Relaxed structures from a DFT study of these cases:
- a 2-atom Al cluster on Pt(111)
- a single Al adatom on Pt(111)
- a 3-atom Al cluster on Pt(111)
- a 4-atom Al cluster on Pt(111)
- a 5-atom Al cluster on Pt(111)
- a 6-atom Al cluster on Pt(111)

They can include metastable forms and reference structures, such as a clean host or a free molecule. Learned potentials proposed many of the starting structures, and made any amorphous part.

A slab (AlPt64), relaxed in r2SCAN+rVV10 with the first 32 atoms held:
65
Lattice="11.1036 0 0 5.5518 9.616 0 0 0 25.3" pbc="T T F"
Pt 1.388 0.801 2
Pt 4.164 0.801 2
Pt 6.94 0.801 2
Pt 9.716 0.801 2
Pt 2.776 3.205 2
Pt 5.552 3.205 2
Pt 8.328 3.205 2
Pt 11.104 3.205 2
Pt 4.164 5.609 2
Pt 6.94 5.609 2
Pt 9.716 5.609 2
Pt 12.492 5.609 2
Pt 5.552 8.013 2
Pt 8.328 8.013 2
Pt 11.104 8.013 2
Pt 13.879 8.013 2
Pt 2.776 1.603 4.266
Pt 5.552 1.603 4.266
Pt 8.328 1.603 4.266
Pt 11.104 1.603 4.266
Pt 4.164 4.007 4.266
Pt 6.94 4.007 4.266
Pt 9.716 4.007 4.266
Pt 12.492 4.007 4.266
Pt 5.552 6.411 4.266
Pt 8.328 6.411 4.266
Pt 11.104 6.411 4.266
Pt 13.879 6.411 4.266
Pt 6.94 8.815 4.266
Pt 9.716 8.815 4.266
Pt 12.492 8.815 4.266
Pt 15.267 8.815 4.266
Pt 0 0.002 6.51
Pt 2.779 0.002 6.504
Pt 8.327 0.002 6.504
Pt 4.162 2.407 6.505
Pt 6.943 2.407 6.505
Pt 9.723 2.412 6.522
Pt 12.485 2.411 6.522
Pt 5.552 4.807 6.503
Pt 8.337 4.811 6.522
Pt 11.103 4.809 6.541
Pt 13.87 4.811 6.523
Pt 4.164 7.212 6.51
Pt 6.941 7.212 6.51
Pt 9.718 7.204 6.522
Pt 12.488 7.203 6.523
Pt 11.105 9.614 6.505
Pt 1.398 0.785 8.796
Pt 4.167 0.804 8.794
Pt 6.94 0.805 8.794
Pt 9.706 0.786 8.796
Pt 2.798 3.195 8.792
Pt 5.554 3.205 8.794
Pt 8.311 3.197 8.793
Pt 4.184 5.61 8.796
Pt 6.921 5.61 8.797
Pt 5.55 8.014 8.796
Pt 8.318 8.032 8.796
Pt 11.104 8.039 8.792
Pt 13.889 8.032 8.796
Pt 11.105 3.128 8.86
Pt 12.56 5.65 8.86
Pt 9.648 5.652 8.86
Al 11.104 4.81 10.558

A slab (AlPt64), relaxed in r2SCAN+rVV10 with the first 32 atoms held:
65
Lattice="11.1036 0 0 5.5518 9.616 0 0 0 25.3" pbc="T T F"
Pt 1.388 0.801 2
Pt 4.164 0.801 2
Pt 6.94 0.801 2
Pt 9.716 0.801 2
Pt 2.776 3.205 2
Pt 5.552 3.205 2
Pt 8.328 3.205 2
Pt 11.104 3.205 2
Pt 4.164 5.609 2
Pt 6.94 5.609 2
Pt 9.716 5.609 2
Pt 12.492 5.609 2
Pt 5.552 8.013 2
Pt 8.328 8.013 2
Pt 11.104 8.013 2
Pt 13.879 8.013 2
Pt 2.776 1.603 4.266
Pt 5.552 1.603 4.266
Pt 8.328 1.603 4.266
Pt 11.104 1.603 4.266
Pt 4.164 4.007 4.266
Pt 6.94 4.007 4.266
Pt 9.716 4.007 4.266
Pt 12.492 4.007 4.266
Pt 5.552 6.411 4.266
Pt 8.328 6.411 4.266
Pt 11.104 6.411 4.266
Pt 13.879 6.411 4.266
Pt 6.94 8.815 4.266
Pt 9.716 8.815 4.266
Pt 12.492 8.815 4.266
Pt 15.267 8.815 4.266
Pt 0.011 0.007 6.518
Pt 2.775 0.011 6.541
Pt 5.539 0.007 6.517
Pt 8.327 0.001 6.502
Pt 1.396 2.398 6.541
Pt 4.152 2.398 6.541
Pt 6.935 2.403 6.509
Pt 9.719 2.403 6.508
Pt 2.775 4.794 6.517
Pt 5.549 4.805 6.509
Pt 8.328 4.809 6.509
Pt 11.105 4.806 6.508
Pt 4.164 7.212 6.501
Pt 6.939 7.216 6.508
Pt 9.714 7.215 6.508
Pt 12.492 7.213 6.502
Pt 6.946 0.797 8.792
Pt 9.705 0.797 8.793
Pt 5.569 3.217 8.793
Pt 8.324 3.204 8.79
Pt 11.079 3.219 8.794
Pt 4.162 5.618 8.792
Pt 6.935 5.609 8.79
Pt 9.715 5.61 8.79
Pt 12.491 5.619 8.79
Pt 5.541 8.009 8.793
Pt 8.325 7.987 8.794
Pt 11.111 8.01 8.79
Pt 13.879 8.014 8.789
Pt 1.334 0.772 8.89
Pt 4.21 0.771 8.888
Pt 2.772 3.263 8.888
Al 2.773 1.602 10.614

A slab (AlPt64), relaxed in RPBE with the first 32 atoms held:
65
Lattice="11.2939 0 0 5.6469 9.7808 0 0 0 25.7336" pbc="T T F"
Pt 1.412 0.815 2.034
Pt 4.235 0.815 2.034
Pt 7.059 0.815 2.034
Pt 9.883 0.815 2.034
Pt 2.824 3.26 2.034
Pt 5.647 3.26 2.034
Pt 8.471 3.26 2.034
Pt 11.294 3.26 2.034
Pt 4.235 5.705 2.034
Pt 7.059 5.705 2.034
Pt 9.883 5.705 2.034
Pt 12.706 5.705 2.034
Pt 5.647 8.15 2.034
Pt 8.471 8.15 2.034
Pt 11.294 8.15 2.034
Pt 14.117 8.15 2.034
Pt 2.824 1.631 4.339
Pt 5.647 1.631 4.339
Pt 8.471 1.631 4.339
Pt 11.294 1.631 4.339
Pt 4.235 4.076 4.339
Pt 7.059 4.076 4.339
Pt 9.883 4.076 4.339
Pt 12.706 4.076 4.339
Pt 5.647 6.521 4.339
Pt 8.471 6.521 4.339
Pt 11.294 6.521 4.339
Pt 14.117 6.521 4.339
Pt 7.059 8.966 4.339
Pt 9.883 8.966 4.339
Pt 12.706 8.966 4.339
Pt 15.529 8.966 4.339
Pt 0 0.002 6.621
Pt 2.826 0.002 6.615
Pt 8.469 0.002 6.615
Pt 4.234 2.448 6.616
Pt 7.063 2.448 6.617
Pt 9.889 2.453 6.634
Pt 12.699 2.452 6.634
Pt 5.647 4.89 6.615
Pt 8.48 4.893 6.634
Pt 14.107 4.893 6.634
Pt 4.235 7.336 6.622
Pt 7.06 7.336 6.621
Pt 9.884 7.327 6.634
Pt 12.702 7.327 6.634
Pt 11.295 9.779 6.616
Pt 11.293 4.891 6.653
Pt 1.422 0.799 8.946
Pt 4.238 0.818 8.944
Pt 7.059 0.819 8.945
Pt 9.872 0.8 8.947
Pt 2.846 3.25 8.943
Pt 5.649 3.26 8.945
Pt 8.453 3.252 8.944
Pt 4.255 5.706 8.947
Pt 7.04 5.706 8.947
Pt 5.645 8.151 8.946
Pt 8.46 8.17 8.946
Pt 11.295 8.177 8.943
Pt 14.127 8.169 8.947
Pt 11.296 3.182 9.012
Pt 9.814 5.748 9.012
Pt 12.775 5.747 9.012
Al 11.294 4.892 10.739

A slab (AlPt64), relaxed in PBEsol with the first 32 atoms held:
65
Lattice="11.0829 0 0 5.5415 9.5981 0 0 0 25.2529" pbc="T T F"
Pt 1.386 0.799 1.996
Pt 4.156 0.799 1.996
Pt 6.927 0.799 1.996
Pt 9.698 0.799 1.996
Pt 2.771 3.199 1.996
Pt 5.542 3.199 1.996
Pt 8.312 3.199 1.996
Pt 11.083 3.199 1.996
Pt 4.156 5.599 1.996
Pt 6.927 5.599 1.996
Pt 9.698 5.599 1.996
Pt 12.469 5.599 1.996
Pt 5.542 7.998 1.996
Pt 8.312 7.998 1.996
Pt 11.083 7.998 1.996
Pt 13.853 7.998 1.996
Pt 2.771 1.6 4.258
Pt 5.542 1.6 4.258
Pt 8.312 1.6 4.258
Pt 11.083 1.6 4.258
Pt 4.156 4 4.258
Pt 6.927 4 4.258
Pt 9.698 4 4.258
Pt 12.469 4 4.258
Pt 5.542 6.399 4.258
Pt 8.312 6.399 4.258
Pt 11.083 6.399 4.258
Pt 13.853 6.399 4.258
Pt 6.927 8.799 4.258
Pt 9.698 8.799 4.258
Pt 12.469 8.799 4.258
Pt 15.239 8.799 4.258
Pt 2.772 0.001 6.489
Pt 5.542 -0.001 6.491
Pt 8.311 0.001 6.489
Pt 11.083 0.002 6.495
Pt 4.155 2.401 6.491
Pt 6.928 2.401 6.491
Pt 9.702 2.406 6.505
Pt 12.465 2.406 6.505
Pt 5.542 4.799 6.489
Pt 8.319 4.8 6.505
Pt 11.083 4.8 6.521
Pt 13.847 4.8 6.505
Pt 6.928 7.199 6.495
Pt 9.701 7.193 6.505
Pt 12.466 7.193 6.505
Pt 15.238 7.199 6.495
Pt 1.395 0.784 8.768
Pt 4.158 0.802 8.765
Pt 6.925 0.802 8.764
Pt 9.689 0.784 8.768
Pt 11.083 3.123 8.821
Pt 2.788 3.191 8.768
Pt 5.541 3.199 8.764
Pt 8.295 3.19 8.768
Pt 4.176 5.601 8.768
Pt 6.908 5.6 8.768
Pt 9.63 5.638 8.821
Pt 12.536 5.639 8.822
Pt 5.543 8 8.766
Pt 8.303 8.016 8.768
Pt 11.083 8.019 8.768
Pt 13.864 8.016 8.768
Al 11.083 4.8 10.54

A slab (Al2Pt64), relaxed in r2SCAN+rVV10 with the first 32 atoms held:
66
Lattice="11.1036 0 0 5.5518 9.616 0 0 0 25.3" pbc="T T F"
Pt 1.388 0.801 2
Pt 4.164 0.801 2
Pt 6.94 0.801 2
Pt 9.716 0.801 2
Pt 2.776 3.205 2
Pt 5.552 3.205 2
Pt 8.328 3.205 2
Pt 11.104 3.205 2
Pt 4.164 5.609 2
Pt 6.94 5.609 2
Pt 9.716 5.609 2
Pt 12.492 5.609 2
Pt 5.552 8.013 2
Pt 8.328 8.013 2
Pt 11.104 8.013 2
Pt 13.879 8.013 2
Pt 2.776 1.603 4.266
Pt 5.552 1.603 4.266
Pt 8.328 1.603 4.266
Pt 11.104 1.603 4.266
Pt 4.164 4.007 4.266
Pt 6.94 4.007 4.266
Pt 9.716 4.007 4.266
Pt 12.492 4.007 4.266
Pt 5.552 6.411 4.266
Pt 8.328 6.411 4.266
Pt 11.104 6.411 4.266
Pt 13.879 6.411 4.266
Pt 6.94 8.815 4.266
Pt 9.716 8.815 4.266
Pt 12.492 8.815 4.266
Pt 15.267 8.815 4.266
Pt 0.001 0 6.513
Pt 5.553 0 6.51
Pt 1.392 2.406 6.497
Pt 4.165 2.405 6.505
Pt 6.942 2.405 6.505
Pt 9.715 2.406 6.496
Pt 2.782 4.814 6.512
Pt 5.553 4.823 6.538
Pt 8.324 4.815 6.512
Pt 11.105 4.819 6.503
Pt 4.164 7.21 6.547
Pt 6.94 7.211 6.546
Pt 9.707 7.217 6.526
Pt 12.502 7.218 6.526
Pt 8.326 9.601 6.528
Pt 13.884 9.601 6.528
Pt 1.394 0.839 8.792
Pt 4.167 0.808 8.799
Pt 6.933 0.808 8.798
Pt 9.706 0.838 8.791
Pt 2.765 3.192 8.798
Pt 5.551 3.168 8.803
Pt 8.336 3.191 8.797
Pt 11.102 3.207 8.788
Pt 9.727 5.597 8.796
Pt 12.479 5.598 8.795
Pt 11.103 8.009 8.804
Pt 5.551 8.076 8.844
Pt 4.15 5.521 8.868
Pt 6.951 5.522 8.868
Pt 8.382 8.044 8.9
Pt 13.823 8.044 8.9
Al 4.136 7.161 10.625
Al 6.97 7.161 10.626

A slab (Al2Pt64), relaxed in r2SCAN+rVV10 with the first 32 atoms held:
66
Lattice="11.1036 0 0 5.5518 9.616 0 0 0 25.3" pbc="T T F"
Pt 1.388 0.801 2
Pt 4.164 0.801 2
Pt 6.94 0.801 2
Pt 9.716 0.801 2
Pt 2.776 3.205 2
Pt 5.552 3.205 2
Pt 8.328 3.205 2
Pt 11.104 3.205 2
Pt 4.164 5.609 2
Pt 6.94 5.609 2
Pt 9.716 5.609 2
Pt 12.492 5.609 2
Pt 5.552 8.013 2
Pt 8.328 8.013 2
Pt 11.104 8.013 2
Pt 13.879 8.013 2
Pt 2.776 1.603 4.266
Pt 5.552 1.603 4.266
Pt 8.328 1.603 4.266
Pt 11.104 1.603 4.266
Pt 4.164 4.007 4.266
Pt 6.94 4.007 4.266
Pt 9.716 4.007 4.266
Pt 12.492 4.007 4.266
Pt 5.552 6.411 4.266
Pt 8.328 6.411 4.266
Pt 11.104 6.411 4.266
Pt 13.879 6.411 4.266
Pt 6.94 8.815 4.266
Pt 9.716 8.815 4.266
Pt 12.492 8.815 4.266
Pt 15.267 8.815 4.266
Pt 4.162 2.405 6.518
Pt 6.923 2.409 6.521
Pt 9.708 2.404 6.499
Pt 12.49 2.404 6.5
Pt 2.775 4.808 6.518
Pt 5.543 4.804 6.54
Pt 8.314 4.811 6.546
Pt 11.087 4.81 6.51
Pt 4.159 7.197 6.521
Pt 6.935 7.2 6.546
Pt 9.695 7.201 6.54
Pt 12.479 7.208 6.51
Pt 8.321 9.602 6.51
Pt 11.093 9.608 6.51
Pt 13.873 9.613 6.503
Pt 16.65 9.611 6.499
Pt 1.36 0.799 8.793
Pt 4.128 0.781 8.796
Pt 6.921 0.769 8.798
Pt 9.693 0.79 8.794
Pt 8.325 3.139 8.791
Pt 2.738 3.185 8.794
Pt 11.087 3.185 8.793
Pt 12.455 5.591 8.796
Pt 5.492 8.046 8.791
Pt 11.09 8.007 8.799
Pt 13.841 8.015 8.798
Pt 5.53 3.116 8.873
Pt 4.074 5.637 8.873
Pt 6.921 5.6 8.895
Pt 9.74 5.557 8.889
Pt 8.294 8.063 8.89
Al 5.443 4.747 10.62
Al 8.386 6.446 10.654

A slab (Al2Pt64), relaxed in RPBE with the first 32 atoms held:
66
Lattice="11.2939 0 0 5.6469 9.7808 0 0 0 25.7336" pbc="T T F"
Pt 1.412 0.815 2.034
Pt 4.235 0.815 2.034
Pt 7.059 0.815 2.034
Pt 9.883 0.815 2.034
Pt 2.824 3.26 2.034
Pt 5.647 3.26 2.034
Pt 8.471 3.26 2.034
Pt 11.294 3.26 2.034
Pt 4.235 5.705 2.034
Pt 7.059 5.705 2.034
Pt 9.883 5.705 2.034
Pt 12.706 5.705 2.034
Pt 5.647 8.15 2.034
Pt 8.471 8.15 2.034
Pt 11.294 8.15 2.034
Pt 14.117 8.15 2.034
Pt 2.824 1.631 4.339
Pt 5.647 1.631 4.339
Pt 8.471 1.631 4.339
Pt 11.294 1.631 4.339
Pt 4.235 4.076 4.339
Pt 7.059 4.076 4.339
Pt 9.883 4.076 4.339
Pt 12.706 4.076 4.339
Pt 5.647 6.521 4.339
Pt 8.471 6.521 4.339
Pt 11.294 6.521 4.339
Pt 14.117 6.521 4.339
Pt 7.059 8.966 4.339
Pt 9.883 8.966 4.339
Pt 12.706 8.966 4.339
Pt 15.529 8.966 4.339
Pt 0.001 -0.001 6.625
Pt 5.648 -0.001 6.622
Pt 1.416 2.447 6.608
Pt 4.237 2.446 6.617
Pt 7.061 2.446 6.617
Pt 9.882 2.448 6.608
Pt 2.829 4.897 6.624
Pt 8.467 4.897 6.624
Pt 11.295 4.902 6.614
Pt 9.874 7.34 6.638
Pt 12.717 7.341 6.638
Pt 8.468 9.765 6.64
Pt 14.122 9.765 6.64
Pt 5.648 4.905 6.65
Pt 4.236 7.334 6.659
Pt 7.059 7.334 6.659
Pt 4.239 0.822 8.95
Pt 7.052 0.822 8.949
Pt 1.418 0.853 8.942
Pt 9.873 0.853 8.942
Pt 2.812 3.246 8.949
Pt 8.479 3.246 8.948
Pt 11.293 3.262 8.939
Pt 9.894 5.693 8.947
Pt 12.693 5.694 8.946
Pt 5.646 3.222 8.954
Pt 4.222 5.616 9.02
Pt 7.07 5.617 9.02
Pt 11.293 8.146 8.955
Pt 5.646 8.215 8.996
Pt 8.525 8.182 9.053
Pt 14.06 8.181 9.053
Al 4.207 7.283 10.807
Al 7.089 7.284 10.808

A slab (Al2Pt64), relaxed in PBEsol with the first 32 atoms held:
66
Lattice="11.0829 0 0 5.5415 9.5981 0 0 0 25.2529" pbc="T T F"
Pt 1.386 0.799 1.996
Pt 4.156 0.799 1.996
Pt 6.927 0.799 1.996
Pt 9.698 0.799 1.996
Pt 2.771 3.199 1.996
Pt 5.542 3.199 1.996
Pt 8.312 3.199 1.996
Pt 11.083 3.199 1.996
Pt 4.156 5.599 1.996
Pt 6.927 5.599 1.996
Pt 9.698 5.599 1.996
Pt 12.469 5.599 1.996
Pt 5.542 7.998 1.996
Pt 8.312 7.998 1.996
Pt 11.083 7.998 1.996
Pt 13.853 7.998 1.996
Pt 2.771 1.6 4.258
Pt 5.542 1.6 4.258
Pt 8.312 1.6 4.258
Pt 11.083 1.6 4.258
Pt 4.156 4 4.258
Pt 6.927 4 4.258
Pt 9.698 4 4.258
Pt 12.469 4 4.258
Pt 5.542 6.399 4.258
Pt 8.312 6.399 4.258
Pt 11.083 6.399 4.258
Pt 13.853 6.399 4.258
Pt 6.927 8.799 4.258
Pt 9.698 8.799 4.258
Pt 12.469 8.799 4.258
Pt 15.239 8.799 4.258
Pt 0 0.001 6.499
Pt 1.386 2.401 6.485
Pt 4.155 2.399 6.491
Pt 6.927 2.399 6.491
Pt 9.695 2.401 6.485
Pt 5.541 4.808 6.519
Pt 8.31 4.803 6.498
Pt 11.082 4.806 6.492
Pt 13.855 4.804 6.498
Pt 4.156 7.196 6.527
Pt 6.926 7.195 6.527
Pt 9.69 7.2 6.509
Pt 12.476 7.199 6.509
Pt 8.308 9.585 6.51
Pt 11.083 9.595 6.496
Pt 13.857 9.585 6.51
Pt 1.393 0.833 8.769
Pt 4.161 0.807 8.771
Pt 6.922 0.807 8.772
Pt 9.69 0.833 8.769
Pt 2.761 3.184 8.771
Pt 5.541 3.161 8.778
Pt 8.322 3.185 8.771
Pt 11.083 3.201 8.764
Pt 4.147 5.511 8.831
Pt 6.936 5.511 8.831
Pt 9.707 5.588 8.774
Pt 12.458 5.588 8.774
Pt 11.083 7.995 8.777
Pt 5.542 8.06 8.816
Pt 8.369 8.03 8.855
Pt 13.797 8.03 8.855
Al 6.967 7.146 10.606
Al 15.2 7.146 10.605

A slab (Al3Pt64), relaxed in r2SCAN+rVV10 with the first 32 atoms held:
67
Lattice="11.1036 0 0 5.5518 9.616 0 0 0 25.3" pbc="T T F"
Pt 1.388 0.801 2
Pt 4.164 0.801 2
Pt 6.94 0.801 2
Pt 9.716 0.801 2
Pt 2.776 3.205 2
Pt 5.552 3.205 2
Pt 8.328 3.205 2
Pt 11.104 3.205 2
Pt 4.164 5.609 2
Pt 6.94 5.609 2
Pt 9.716 5.609 2
Pt 12.492 5.609 2
Pt 5.552 8.013 2
Pt 8.328 8.013 2
Pt 11.104 8.013 2
Pt 13.879 8.013 2
Pt 2.776 1.603 4.266
Pt 5.552 1.603 4.266
Pt 8.328 1.603 4.266
Pt 11.104 1.603 4.266
Pt 4.164 4.007 4.266
Pt 6.94 4.007 4.266
Pt 9.716 4.007 4.266
Pt 12.492 4.007 4.266
Pt 5.552 6.411 4.266
Pt 8.328 6.411 4.266
Pt 11.104 6.411 4.266
Pt 13.879 6.411 4.266
Pt 6.94 8.815 4.266
Pt 9.716 8.815 4.266
Pt 12.492 8.815 4.266
Pt 15.267 8.815 4.266
Pt 5.566 0.009 6.527
Pt 8.32 0.009 6.527
Pt 11.101 -0.001 6.497
Pt 4.174 2.41 6.512
Pt 9.711 2.41 6.512
Pt 12.494 2.413 6.497
Pt 2.79 4.817 6.527
Pt 11.095 4.816 6.528
Pt 4.167 7.202 6.527
Pt 6.942 7.205 6.512
Pt 9.718 7.201 6.528
Pt 12.494 7.214 6.512
Pt 8.336 9.615 6.497
Pt 6.942 2.41 6.554
Pt 5.558 4.809 6.554
Pt 8.327 4.808 6.554
Pt 1.393 0.805 8.794
Pt 4.14 0.78 8.799
Pt 9.749 0.78 8.799
Pt 2.744 3.197 8.799
Pt 11.145 3.196 8.8
Pt 12.496 5.614 8.807
Pt 11.108 8.017 8.807
Pt 13.882 8.016 8.806
Pt 5.549 8.055 8.799
Pt 8.339 8.055 8.8
Pt 6.944 0.738 8.911
Pt 5.473 3.161 8.862
Pt 8.414 3.162 8.864
Pt 4.11 5.647 8.911
Pt 9.778 5.646 8.912
Pt 6.945 5.708 8.864
Al 6.942 2.369 10.667
Al 5.521 4.829 10.667
Al 8.366 4.831 10.667

A slab (Al3Pt64), relaxed in r2SCAN+rVV10 with the first 32 atoms held:
67
Lattice="11.1036 0 0 5.5518 9.616 0 0 0 25.3" pbc="T T F"
Pt 1.388 0.801 2
Pt 4.164 0.801 2
Pt 6.94 0.801 2
Pt 9.716 0.801 2
Pt 2.776 3.205 2
Pt 5.552 3.205 2
Pt 8.328 3.205 2
Pt 11.104 3.205 2
Pt 4.164 5.609 2
Pt 6.94 5.609 2
Pt 9.716 5.609 2
Pt 12.492 5.609 2
Pt 5.552 8.013 2
Pt 8.328 8.013 2
Pt 11.104 8.013 2
Pt 13.879 8.013 2
Pt 2.776 1.603 4.266
Pt 5.552 1.603 4.266
Pt 8.328 1.603 4.266
Pt 11.104 1.603 4.266
Pt 4.164 4.007 4.266
Pt 6.94 4.007 4.266
Pt 9.716 4.007 4.266
Pt 12.492 4.007 4.266
Pt 5.552 6.411 4.266
Pt 8.328 6.411 4.266
Pt 11.104 6.411 4.266
Pt 13.879 6.411 4.266
Pt 6.94 8.815 4.266
Pt 9.716 8.815 4.266
Pt 12.492 8.815 4.266
Pt 15.267 8.815 4.266
Pt 11.095 0.004 6.516
Pt 4.163 2.408 6.5
Pt 6.944 2.398 6.526
Pt 9.706 2.408 6.548
Pt 12.482 2.407 6.517
Pt 5.545 4.811 6.503
Pt 8.335 4.806 6.526
Pt 13.858 4.816 6.533
Pt 6.935 7.21 6.5
Pt 9.724 7.205 6.514
Pt 15.249 7.223 6.533
Pt 8.331 9.614 6.493
Pt 11.112 9.61 6.514
Pt 8.323 -0.001 6.551
Pt 11.101 4.81 6.55
Pt 12.497 7.207 6.55
Pt 1.425 0.776 8.793
Pt 4.146 0.8 8.796
Pt 2.799 3.191 8.799
Pt 5.519 3.222 8.803
Pt 4.171 5.601 8.807
Pt 6.907 5.625 8.804
Pt 5.573 7.993 8.799
Pt 8.318 8.026 8.797
Pt 11.085 8.023 8.8
Pt 6.861 0.839 8.869
Pt 9.763 0.769 8.868
Pt 11.151 3.175 8.868
Pt 8.241 3.253 8.869
Pt 12.531 5.624 8.92
Pt 9.643 5.657 8.87
Pt 13.885 7.965 8.919
Al 8.254 0.013 10.653
Al 9.629 2.45 10.681
Al 11.052 4.86 10.654

A slab (Al3Pt64), relaxed in RPBE with the first 32 atoms held:
67
Lattice="11.2939 0 0 5.6469 9.7808 0 0 0 25.7336" pbc="T T F"
Pt 1.412 0.815 2.034
Pt 4.235 0.815 2.034
Pt 7.059 0.815 2.034
Pt 9.883 0.815 2.034
Pt 2.824 3.26 2.034
Pt 5.647 3.26 2.034
Pt 8.471 3.26 2.034
Pt 11.294 3.26 2.034
Pt 4.235 5.705 2.034
Pt 7.059 5.705 2.034
Pt 9.883 5.705 2.034
Pt 12.706 5.705 2.034
Pt 5.647 8.15 2.034
Pt 8.471 8.15 2.034
Pt 11.294 8.15 2.034
Pt 14.117 8.15 2.034
Pt 2.824 1.631 4.339
Pt 5.647 1.631 4.339
Pt 8.471 1.631 4.339
Pt 11.294 1.631 4.339
Pt 4.235 4.076 4.339
Pt 7.059 4.076 4.339
Pt 9.883 4.076 4.339
Pt 12.706 4.076 4.339
Pt 5.647 6.521 4.339
Pt 8.471 6.521 4.339
Pt 11.294 6.521 4.339
Pt 14.117 6.521 4.339
Pt 7.059 8.966 4.339
Pt 9.883 8.966 4.339
Pt 12.706 8.966 4.339
Pt 15.529 8.966 4.339
Pt 5.661 0.009 6.639
Pt 8.463 0.009 6.639
Pt 4.245 2.452 6.623
Pt 9.877 2.451 6.624
Pt 12.708 2.454 6.608
Pt 2.838 4.899 6.639
Pt 11.285 4.899 6.64
Pt 4.239 7.325 6.639
Pt 7.061 7.329 6.623
Pt 9.885 7.325 6.64
Pt 12.708 7.338 6.623
Pt 8.479 9.78 6.608
Pt 16.938 9.78 6.608
Pt 7.061 2.451 6.666
Pt 5.653 4.891 6.666
Pt 8.47 4.891 6.667
Pt 1.417 0.819 8.944
Pt 4.211 0.793 8.95
Pt 9.916 0.793 8.95
Pt 5.567 3.215 9.014
Pt 8.559 3.216 9.016
Pt 2.791 3.252 8.95
Pt 11.335 3.251 8.95
Pt 12.71 5.71 8.958
Pt 7.064 5.806 9.016
Pt 5.644 8.193 8.95
Pt 8.482 8.193 8.95
Pt 11.299 8.154 8.958
Pt 14.12 8.154 8.957
Pt 7.063 0.751 9.063
Pt 4.181 5.743 9.063
Pt 9.946 5.743 9.064
Al 7.061 2.41 10.85
Al 5.616 4.912 10.85
Al 8.509 4.914 10.85

A slab (Al3Pt64), relaxed in PBEsol with the first 32 atoms held:
67
Lattice="11.0829 0 0 5.5415 9.5981 0 0 0 25.2529" pbc="T T F"
Pt 1.386 0.799 1.996
Pt 4.156 0.799 1.996
Pt 6.927 0.799 1.996
Pt 9.698 0.799 1.996
Pt 2.771 3.199 1.996
Pt 5.542 3.199 1.996
Pt 8.312 3.199 1.996
Pt 11.083 3.199 1.996
Pt 4.156 5.599 1.996
Pt 6.927 5.599 1.996
Pt 9.698 5.599 1.996
Pt 12.469 5.599 1.996
Pt 5.542 7.998 1.996
Pt 8.312 7.998 1.996
Pt 11.083 7.998 1.996
Pt 13.853 7.998 1.996
Pt 2.771 1.6 4.258
Pt 5.542 1.6 4.258
Pt 8.312 1.6 4.258
Pt 11.083 1.6 4.258
Pt 4.156 4 4.258
Pt 6.927 4 4.258
Pt 9.698 4 4.258
Pt 12.469 4 4.258
Pt 5.542 6.399 4.258
Pt 8.312 6.399 4.258
Pt 11.083 6.399 4.258
Pt 13.853 6.399 4.258
Pt 6.927 8.799 4.258
Pt 9.698 8.799 4.258
Pt 12.469 8.799 4.258
Pt 15.239 8.799 4.258
Pt 5.549 0.007 6.509
Pt 8.305 0.007 6.509
Pt 4.16 2.403 6.498
Pt 6.927 2.403 6.532
Pt 9.694 2.403 6.498
Pt 12.468 2.404 6.485
Pt 2.78 4.803 6.509
Pt 5.544 4.798 6.532
Pt 8.31 4.799 6.532
Pt 11.074 4.803 6.509
Pt 4.158 7.19 6.509
Pt 6.927 7.194 6.498
Pt 9.697 7.19 6.509
Pt 12.468 7.199 6.498
Pt 8.316 9.597 6.485
Pt 16.621 9.597 6.485
Pt 1.386 0.801 8.769
Pt 4.131 0.777 8.774
Pt 9.724 0.778 8.774
Pt 2.738 3.19 8.774
Pt 5.465 3.156 8.832
Pt 8.39 3.156 8.832
Pt 11.117 3.19 8.774
Pt 12.469 5.602 8.778
Pt 6.928 5.689 8.832
Pt 5.535 8.034 8.774
Pt 8.32 8.034 8.774
Pt 11.086 7.999 8.778
Pt 13.853 7.999 8.778
Pt 6.927 0.735 8.865
Pt 4.099 5.633 8.865
Pt 9.756 5.633 8.865
Al 6.927 2.352 10.651
Al 5.5 4.824 10.651
Al 8.355 4.825 10.651

A slab (Al4Pt64), relaxed in r2SCAN+rVV10 with the first 32 atoms held:
68
Lattice="11.1036 0 0 5.5518 9.616 0 0 0 25.3" pbc="T T F"
Pt 1.388 0.801 2
Pt 4.164 0.801 2
Pt 6.94 0.801 2
Pt 9.716 0.801 2
Pt 2.776 3.205 2
Pt 5.552 3.205 2
Pt 8.328 3.205 2
Pt 11.104 3.205 2
Pt 4.164 5.609 2
Pt 6.94 5.609 2
Pt 9.716 5.609 2
Pt 12.492 5.609 2
Pt 5.552 8.013 2
Pt 8.328 8.013 2
Pt 11.104 8.013 2
Pt 13.879 8.013 2
Pt 2.776 1.603 4.266
Pt 5.552 1.603 4.266
Pt 8.328 1.603 4.266
Pt 11.104 1.603 4.266
Pt 4.164 4.007 4.266
Pt 6.94 4.007 4.266
Pt 9.716 4.007 4.266
Pt 12.492 4.007 4.266
Pt 5.552 6.411 4.266
Pt 8.328 6.411 4.266
Pt 11.104 6.411 4.266
Pt 13.879 6.411 4.266
Pt 6.94 8.815 4.266
Pt 9.716 8.815 4.266
Pt 12.492 8.815 4.266
Pt 15.267 8.815 4.266
Pt 2.767 0.007 6.532
Pt 4.155 2.41 6.518
Pt 6.945 2.405 6.494
Pt 9.729 2.397 6.513
Pt 5.552 4.812 6.517
Pt 8.343 4.815 6.52
Pt 11.109 4.804 6.542
Pt 4.169 7.213 6.549
Pt 6.929 7.219 6.533
Pt 9.718 7.2 6.524
Pt 12.503 7.207 6.526
Pt 5.567 9.611 6.549
Pt 11.1 9.613 6.498
Pt 13.889 9.609 6.508
Pt 1.393 2.404 6.558
Pt 2.775 4.807 6.551
Pt 4.2 0.782 8.806
Pt 6.939 0.811 8.803
Pt 9.691 0.787 8.806
Pt 5.604 3.178 8.802
Pt 8.303 3.191 8.798
Pt 6.968 5.595 8.803
Pt 8.344 8.016 8.812
Pt 11.087 8.052 8.806
Pt 1.408 0.751 8.924
Pt 2.866 3.165 8.888
Pt 11.034 3.16 8.864
Pt 4.232 5.582 8.875
Pt 9.666 5.643 8.904
Pt 12.477 5.688 8.854
Pt 5.608 8.03 8.916
Pt 13.833 8.072 8.876
Al 1.392 2.377 10.686
Al 11.058 4.826 10.671
Al 13.878 4.84 10.72
Al 15.254 7.279 10.663
